Relaxed crystal structures

Tl2Ag2ThTe4 (C2/m), relaxed in r2SCAN+rVV10:
{"group": "C2/m", "cell": {"a": 16.188, "b": 4.503, "c": 10.007, "beta": 130.45}, "sites": [["Th", "2a", 0, 0, 0], ["Tl", "4i", 0.3731, 0, 0.4436], ["Ag", "4i", 0.69, 0, 0.0038], ["Te", "4i", 0.6644, 0, 0.2586], ["Te", "4i", 0.0757, 0, 0.7796]]}

Tl3Ag2BiTe4 (C2/m), relaxed in r2SCAN+rVV10:
{"group": "C2/m", "cell": {"a": 17.089, "b": 4.563, "c": 8.536, "beta": 110.72}, "sites": [["Bi", "2a", 0, 0, 0], ["Tl", "2d", 0, 0.5, 0.5], ["Tl", "4i", 0.2627, 0, 0.3382], ["Ag", "4i", 0.6969, 0, 0.0072], ["Te", "4i", 0.6059, 0, 0.2321], ["Te", "4i", 0.1236, 0, 0.796]]}

TlAgSnTe2 (C2/m), relaxed in r2SCAN+rVV10:
{"group": "C2/m", "cell": {"a": 17.223, "b": 4.602, "c": 7.932, "beta": 110.81}, "sites": [["Sn", "2a", 0, 0, 0], ["Sn", "2d", 0, 0.5, 0.5], ["Tl", "4i", 0.251, 0, 0.338], ["Ag", "4i", 0.6956, 0, 0.0043], ["Te", "4i", 0.6019, 0, 0.2437], ["Te", "4i", 0.1205, 0, 0.7694]]}

Tl3BiCu2Te4 (C2/m), relaxed in r2SCAN+rVV10:
{"group": "C2/m", "cell": {"a": 16.713, "b": 4.42, "c": 8.468, "beta": 108.95}, "sites": [["Bi", "2a", 0, 0, 0], ["Tl", "2d", 0, 0.5, 0.5], ["Tl", "4i", 0.2637, 0, 0.3435], ["Cu", "4i", 0.7009, 0, 0.0032], ["Te", "4i", 0.6104, 0, 0.2223], ["Te", "4i", 0.1355, 0, 0.8177]]}

Tl3Ag2SbTe4 (C2/m), relaxed in r2SCAN+rVV10:
{"group": "C2/m", "cell": {"a": 16.897, "b": 4.516, "c": 8.562, "beta": 110.64}, "sites": [["Sb", "2a", 0, 0, 0], ["Tl", "2d", 0, 0.5, 0.5], ["Tl", "4i", 0.2628, 0, 0.339], ["Ag", "4i", 0.6971, 0, 0.0084], ["Te", "4i", 0.6031, 0, 0.2266], ["Te", "4i", 0.1215, 0, 0.798]]}

Tl3Ag2BiTe4 (C2/m), relaxed in r2SCAN+rVV10:
{"group": "C2/m", "cell": {"a": 16.819, "b": 4.533, "c": 8.187, "beta": 95.68}, "sites": [["Bi", "2a", 0, 0, 0], ["Tl", "2c", 0, 0, 0.5], ["Tl", "4i", 0.2226, 0, 0.3399], ["Ag", "4i", 0.6943, 0, 0.0073], ["Te", "4i", 0.5748, 0, 0.2367], ["Te", "4i", 0.1514, 0, 0.8002]]}

Tl3BiAu2Te4 (C2/m), relaxed in r2SCAN+rVV10:
{"group": "C2/m", "cell": {"a": 17.089, "b": 4.519, "c": 8.442, "beta": 109.48}, "sites": [["Bi", "2a", 0, 0, 0], ["Tl", "2d", 0, 0.5, 0.5], ["Tl", "4i", 0.26, 0, 0.336], ["Au", "4i", 0.6975, 0, 0.0049], ["Te", "4i", 0.6053, 0, 0.2288], ["Te", "4i", 0.1238, 0, 0.7937]]}

Tl2AcAgTe3 (R3m), relaxed in r2SCAN+rVV10:
{"group": "R3m", "cell": {"a": 4.759, "c": 37.925}, "sites": [["Ac", "3a", 0, 0, 0], ["Te", "3a", 0, 0, 0.7163], ["Te", "3a", 0, 0, 0.2838], ["Te", "3a", 0, 0, 0.1648], ["Ag", "3a", 0, 0, 0.8341], ["Tl", "3a", 0, 0, 0.4393], ["Tl", "3a", 0, 0, 0.5593]]}

Tl2AcAuTe3 (R3m), relaxed in r2SCAN+rVV10:
{"group": "R3m", "cell": {"a": 4.709, "c": 38.385}, "sites": [["Ac", "3a", 0, 0, 0], ["Te", "3a", 0, 0, 0.7165], ["Te", "3a", 0, 0, 0.2839], ["Te", "3a", 0, 0, 0.1647], ["Au", "3a", 0, 0, 0.836], ["Tl", "3a", 0, 0, 0.4391], ["Tl", "3a", 0, 0, 0.5595]]}

Tl2Ag2ThTe4 (C2/m), relaxed in r2SCAN+rVV10:
{"group": "C2/m", "cell": {"a": 16.08, "b": 4.494, "c": 8.409, "beta": 111.09}, "sites": [["Th", "2a", 0, 0, 0], ["Tl", "4i", 0.8659, 0, 0.4241], ["Ag", "4i", 0.3121, 0, 0.0024], ["Te", "4i", 0.4859, 0, 0.2494], ["Te", "4i", 0.2051, 0, 0.2182]]}

Tl2Ag2ThTe4 (C2/m), relaxed in r2SCAN+rVV10:
{"group": "C2/m", "cell": {"a": 16.13, "b": 4.508, "c": 16.712, "beta": 112.6}, "sites": [["Th", "2a", 0, 0, 0], ["Th", "2c", 0, 0, 0.5], ["Tl", "4i", 0.8859, 0, 0.2104], ["Tl", "4i", 0.6987, 0, 0.2845], ["Ag", "4i", 0.313, 0, 0.0022], ["Ag", "4i", 0.3104, 0, 0.5004], ["Te", "4i", 0.4915, 0, 0.1283], ["Te", "4i", 0.207, 0, 0.1086], ["Te", "4i", 0.3878, 0, 0.3748], ["Te", "4i", 0.8811, 0, 0.6117]]}
